Relaxed structures from a DFT study of Ni(CH2CCH2)Cp adsorbed on Ni-terminated δ-Ni2Si(100) (axes b < a < c)

They can include metastable forms and reference structures, such as a clean host or a free molecule. Learned potentials proposed many of the starting structures, and made any amorphous part.

A slab (C8H9Ni49Si24), relaxed in rev-vdW-DF2 with the first 32 atoms held:
90
Lattice="10.2355 0 0 -0.551 10.2207 0 0 0 22.5" pbc="T T F"
Ni 0.311 1.679 6
Ni 7.85 4.234 6
Ni 5.154 6.789 6
Ni 2.457 9.344 6
Ni 4.737 0.949 6.646
Ni 2.041 3.504 6.646
Ni 9.58 6.059 6.646
Ni 6.883 8.614 6.646
Si 9.008 0.055 6.872
Si 6.311 2.61 6.872
Si 3.615 5.165 6.872
Si 0.918 7.72 6.872
Si 2.542 1.332 7.232
Si -0.155 3.887 7.232
Si 7.384 6.443 7.232
Si 4.687 8.998 7.232
Ni 8.507 2.226 7.459
Ni 5.81 4.782 7.459
Ni 3.114 7.337 7.459
Ni 0.417 9.892 7.459
Ni 6.777 0.401 8.104
Ni 4.081 2.956 8.104
Ni 1.384 5.511 8.104
Ni 8.923 8.067 8.104
Ni 0.762 2.154 8.508
Ni 8.3 4.709 8.508
Ni 5.604 7.264 8.508
Ni 2.907 9.819 8.508
Ni 9.268 0.329 9.154
Ni 6.571 2.884 9.154
Ni 3.874 5.439 9.154
Ni 1.178 7.994 9.154
Si 4.995 1.22 9.293
Si 2.298 3.775 9.342
Si 9.824 6.317 9.316
Si 7.139 8.885 9.35
Si 3.375 7.598 9.716
Si 8.754 2.469 9.792
Si 6.032 5.045 9.797
Si 0.656 10.16 9.753
Ni 2.778 1.598 9.911
Ni 0.097 4.133 9.941
Ni 7.611 6.699 9.946
Ni 4.943 9.245 9.919
Ni 9.305 8.594 10.541
Ni 7.216 0.82 10.583
Ni 4.481 3.418 10.582
Ni 1.92 5.948 10.561
Ni 7.89 4.279 11.039
Ni 2.461 9.317 10.981
Ni 0.377 1.653 11.094
Ni 5.049 6.849 11.132
Ni 4.693 0.909 11.491
Ni 2.064 3.512 11.61
Ni 9.545 6.009 11.554
Ni 6.89 8.613 11.626
Si 0.849 7.652 11.733
Si 6.27 2.57 11.973
Si 8.949 0.009 12.237
Si 2.522 1.361 12.23
Ni 8.507 2.228 12.236
Ni 5.817 4.789 12.239
Si 3.572 5.138 12.231
Si 4.711 8.973 12.228
Si -0.117 3.875 12.285
Si 7.394 6.472 12.295
Ni 0.438 9.823 12.437
Ni 2.964 7.414 12.599
Ni 1.357 5.553 12.936
Ni 9.024 8.049 12.948
Ni 6.676 0.485 13.014
Ni 4.165 2.881 13.01
Ni 2.968 9.853 13.46
C 0.46 8.865 14.245
C 1.888 8.483 14.258
C 2.303 7.158 14.552
H -0.23 8.017 14.588
C 6.39 1.633 14.793
C 5.321 2.659 14.789
H 1.529 6.442 14.922
H 0.248 9.738 14.88
C 5.78 0.369 14.979
H 7.424 1.871 15.044
C 4.082 2.001 14.974
H 5.518 3.704 15.034
H 3.302 6.963 14.956
C 4.315 0.545 15.083
H 3.168 2.474 15.334
H 5.737 9.696 15.343
H 3.811 0.023 15.905

A slab (C8H9Ni49Si24), relaxed in rev-vdW-DF2 with the first 32 atoms held:
90
Lattice="10.2355 0 0 -0.551 10.2207 0 0 0 22.5" pbc="T T F"
Ni 0.311 1.679 6
Ni 7.85 4.234 6
Ni 5.154 6.789 6
Ni 2.457 9.344 6
Ni 4.737 0.949 6.646
Ni 2.041 3.504 6.646
Ni 9.58 6.059 6.646
Ni 6.883 8.614 6.646
Si 9.008 0.055 6.872
Si 6.311 2.61 6.872
Si 3.615 5.165 6.872
Si 0.918 7.72 6.872
Si 2.542 1.332 7.232
Si -0.155 3.887 7.232
Si 7.384 6.443 7.232
Si 4.687 8.998 7.232
Ni 8.507 2.226 7.459
Ni 5.81 4.782 7.459
Ni 3.114 7.337 7.459
Ni 0.417 9.892 7.459
Ni 6.777 0.401 8.104
Ni 4.081 2.956 8.104
Ni 1.384 5.511 8.104
Ni 8.923 8.067 8.104
Ni 0.762 2.154 8.508
Ni 8.3 4.709 8.508
Ni 5.604 7.264 8.508
Ni 2.907 9.819 8.508
Ni 9.268 0.329 9.154
Ni 6.571 2.884 9.154
Ni 3.874 5.439 9.154
Ni 1.178 7.994 9.154
Si 4.992 1.222 9.268
Si 9.827 6.318 9.289
Si 2.301 3.777 9.351
Si 7.148 8.891 9.352
Si 3.362 7.606 9.711
Si 0.669 10.158 9.707
Si 8.756 2.453 9.808
Si 6.033 5.045 9.804
Ni 2.768 1.592 9.933
Ni 0.092 4.127 9.928
Ni 7.618 6.702 9.925
Ni 4.938 9.245 9.911
Ni 4.479 3.41 10.539
Ni 7.205 0.815 10.59
Ni 1.913 5.954 10.565
Ni 9.337 8.625 10.573
Ni 7.88 4.261 11.046
Ni 5.016 6.833 11.136
Ni 2.406 9.3 11.063
Ni 0.361 1.532 11.153
Ni 4.706 0.934 11.455
Ni 9.544 6.013 11.505
Ni 2.03 3.501 11.607
Ni 6.888 8.593 11.607
Si 0.866 7.665 11.799
Si 6.284 2.584 12.044
Si 2.487 1.332 12.235
Ni 8.504 2.191 12.245
Ni 5.78 4.785 12.232
Si 4.685 8.927 12.184
Si -0.155 3.868 12.258
Si 3.532 5.139 12.287
Si 7.38 6.439 12.259
Si 8.428 10.191 12.304
Ni 2.99 7.415 12.74
Ni 0.526 9.775 12.772
Ni 4.136 2.896 12.934
Ni 1.313 5.564 12.934
Ni 8.999 7.999 12.934
Ni 6.648 0.427 12.988
Ni 3.17 10.025 13.479
C 1.453 7.171 14.329
C 0.357 8.206 14.338
C 5.031 0.813 14.51
C 4.658 2.214 14.738
H 1.212 6.133 14.713
H 9.572 7.902 14.723
C 2.654 7.829 14.799
C 0.947 9.438 14.818
C 6.228 0.266 15.001
C 2.347 9.211 15.141
H 5.793 9.402 15.097
H 3.673 2.322 15.221
H 5.424 2.821 15.247
H 3.505 7.295 15.227
H 0.919 0.033 15.258
H 6.85 0.868 15.677
H 2.827 9.712 15.983

A slab (C8H9Ni49Si24), relaxed in rev-vdW-DF2 with the first 32 atoms held:
90
Lattice="10.2355 0 0 -0.551 10.2207 0 0 0 22.5" pbc="T T F"
Ni 0.311 1.679 6
Ni 7.85 4.234 6
Ni 5.154 6.789 6
Ni 2.457 9.344 6
Ni 4.737 0.949 6.646
Ni 2.041 3.504 6.646
Ni 9.58 6.059 6.646
Ni 6.883 8.614 6.646
Si 9.008 0.055 6.872
Si 6.311 2.61 6.872
Si 3.615 5.165 6.872
Si 0.918 7.72 6.872
Si 2.542 1.332 7.232
Si -0.155 3.887 7.232
Si 7.384 6.443 7.232
Si 4.687 8.998 7.232
Ni 8.507 2.226 7.459
Ni 5.81 4.782 7.459
Ni 3.114 7.337 7.459
Ni 0.417 9.892 7.459
Ni 6.777 0.401 8.104
Ni 4.081 2.956 8.104
Ni 1.384 5.511 8.104
Ni 8.923 8.067 8.104
Ni 0.762 2.154 8.508
Ni 8.3 4.709 8.508
Ni 5.604 7.264 8.508
Ni 2.907 9.819 8.508
Ni 9.268 0.329 9.154
Ni 6.571 2.884 9.154
Ni 3.874 5.439 9.154
Ni 1.178 7.994 9.154
Si 4.994 1.221 9.29
Si 9.825 6.317 9.316
Si 7.141 8.886 9.342
Si 2.297 3.775 9.351
Si 0.665 10.168 9.71
Si 8.76 2.461 9.798
Si 6.04 5.042 9.791
Si 3.367 7.59 9.754
Ni 2.775 1.6 9.919
Ni 0.089 4.127 9.946
Ni 7.617 6.708 9.941
Ni 4.94 9.247 9.909
Ni 1.889 5.923 10.542
Ni 7.218 0.825 10.581
Ni 4.474 3.417 10.581
Ni 9.335 8.63 10.563
Ni 7.893 4.276 11.039
Ni 2.423 9.348 10.985
Ni 0.378 1.567 11.138
Ni 5.123 6.853 11.093
Ni 4.702 0.902 11.487
Ni 2.037 3.509 11.627
Ni 9.532 6.021 11.553
Ni 6.89 8.639 11.608
Si 0.852 7.649 11.742
Si 6.275 2.566 11.969
Si 8.986 0.008 12.24
Si 2.517 1.351 12.228
Ni 8.515 2.231 12.239
Ni 5.81 4.78 12.234
Si 3.571 5.103 12.237
Si 4.719 8.978 12.227
Si -0.126 3.898 12.296
Si 7.367 6.476 12.282
Ni 3.044 7.353 12.439
Ni 0.507 9.739 12.629
Ni 1.36 5.612 12.95
Ni 8.957 8.034 12.927
Ni 6.697 0.482 13.01
Ni 4.172 2.858 13.012
Ni 2.953 9.887 13.459
C 2.087 7.333 14.244
C 1.642 8.746 14.265
H 1.264 6.609 14.579
C 0.314 9.107 14.599
C 6.418 1.629 14.787
C 5.337 2.642 14.79
H 2.959 7.158 14.891
C 5.827 0.358 14.976
H 7.452 1.882 15.03
C 4.108 1.967 14.978
H 5.52 3.688 15.038
H -0.363 8.31 14.981
H 0.083 10.104 14.986
C 4.361 0.513 15.087
H 3.189 2.428 15.343
H 5.798 9.691 15.337
H 3.317 10.205 15.909

A slab (C8H9Ni49Si24), relaxed in rev-vdW-DF2 with the first 32 atoms held:
90
Lattice="10.2355 0 0 -0.551 10.2207 0 0 0 22.5" pbc="T T F"
Ni 0.311 1.679 6
Ni 7.85 4.234 6
Ni 5.154 6.789 6
Ni 2.457 9.344 6
Ni 4.737 0.949 6.646
Ni 2.041 3.504 6.646
Ni 9.58 6.059 6.646
Ni 6.883 8.614 6.646
Si 9.008 0.055 6.872
Si 6.311 2.61 6.872
Si 3.615 5.165 6.872
Si 0.918 7.72 6.872
Si 2.542 1.332 7.232
Si -0.155 3.887 7.232
Si 7.384 6.443 7.232
Si 4.687 8.998 7.232
Ni 8.507 2.226 7.459
Ni 5.81 4.782 7.459
Ni 3.114 7.337 7.459
Ni 0.417 9.892 7.459
Ni 6.777 0.401 8.104
Ni 4.081 2.956 8.104
Ni 1.384 5.511 8.104
Ni 8.923 8.067 8.104
Ni 0.762 2.154 8.508
Ni 8.3 4.709 8.508
Ni 5.604 7.264 8.508
Ni 2.907 9.819 8.508
Ni 9.268 0.329 9.154
Ni 6.571 2.884 9.154
Ni 3.874 5.439 9.154
Ni 1.178 7.994 9.154
Si 2.283 3.758 9.26
Si 7.139 8.885 9.301
Si 4.998 1.217 9.354
Si 9.834 6.335 9.355
Si 6.059 5.05 9.712
Si 3.371 7.601 9.701
Si 8.728 2.488 9.804
Si 0.667 10.125 9.805
Ni 2.787 1.575 9.934
Ni 0.078 4.148 9.931
Ni 7.633 6.69 9.944
Ni 4.92 9.26 9.947
Ni 7.178 0.851 10.56
Ni 4.612 3.376 10.571
Ni 1.781 6.074 10.589
Ni 9.347 8.494 10.564
Ni 5.148 6.785 11.005
Ni 0.34 1.71 11.057
Ni 7.729 4.304 11.123
Ni 2.529 9.199 11.14
Ni 2.011 3.476 11.472
Ni 6.88 8.611 11.5
Ni 4.715 0.97 11.617
Ni 9.6 6.041 11.618
Si 3.588 5.133 11.685
Si 8.996 0.044 12.095
Ni 8.468 2.241 12.225
Si 0.926 7.637 12.248
Ni 0.43 9.855 12.227
Si 2.533 1.317 12.265
Si 6.227 2.602 12.263
Si -0.169 3.881 12.261
Si 7.402 6.394 12.251
Si 4.627 9.022 12.251
Ni 5.665 4.866 12.643
Ni 3.251 7.176 12.702
Ni 3.952 3.075 12.938
Ni 6.815 0.366 12.956
Ni 1.51 5.389 12.952
Ni 8.894 8.095 12.958
Ni 5.765 7.456 13.458
C 4.7 4.784 14.588
C 2.824 6.226 14.637
C 4.29 6.199 14.559
C 6.923 8.568 14.562
C 3.51 3.975 14.742
C 2.356 4.859 14.766
C 8.25 8.158 14.89
C 6.49 9.91 14.853
H 5.655 4.485 15.031
H 2.287 7.069 15.077
H 8.421 7.09 15.079
H 5.431 10.033 15.119
H 4.87 6.926 15.165
H 3.507 3.009 15.261
H 1.432 4.582 15.279
H 7.715 0.298 15.477
H 8.832 8.822 15.548
